Relaxed surfaces of ScTe3 (P-3m1)

Miller indices refer to the conventional cell with roughly a = 4.2 Å, c = 16.2 Å. A slab's termination, or an adsorbate's site, needn't be the most stable one. Unless it was free, the lattice is the bulk crystal's, which may come from another functional.

A (0001) slab (2 Sc and 6 Te atoms), relaxed in r2SCAN+D4 with the first 2 atoms held:
8
Lattice="4.2168 0 0 -2.1084 3.6519 0 0 0 27.652" pbc="T T F"
Te 2.108 1.217 12.951
Te 0 2.435 14.701
Te 2.108 1.217 7.441
Sc 0 2.435 8.921
Te 0 0 10.749
Te 0 0 16.903
Sc 2.108 1.217 18.731
Te 0 2.435 20.211
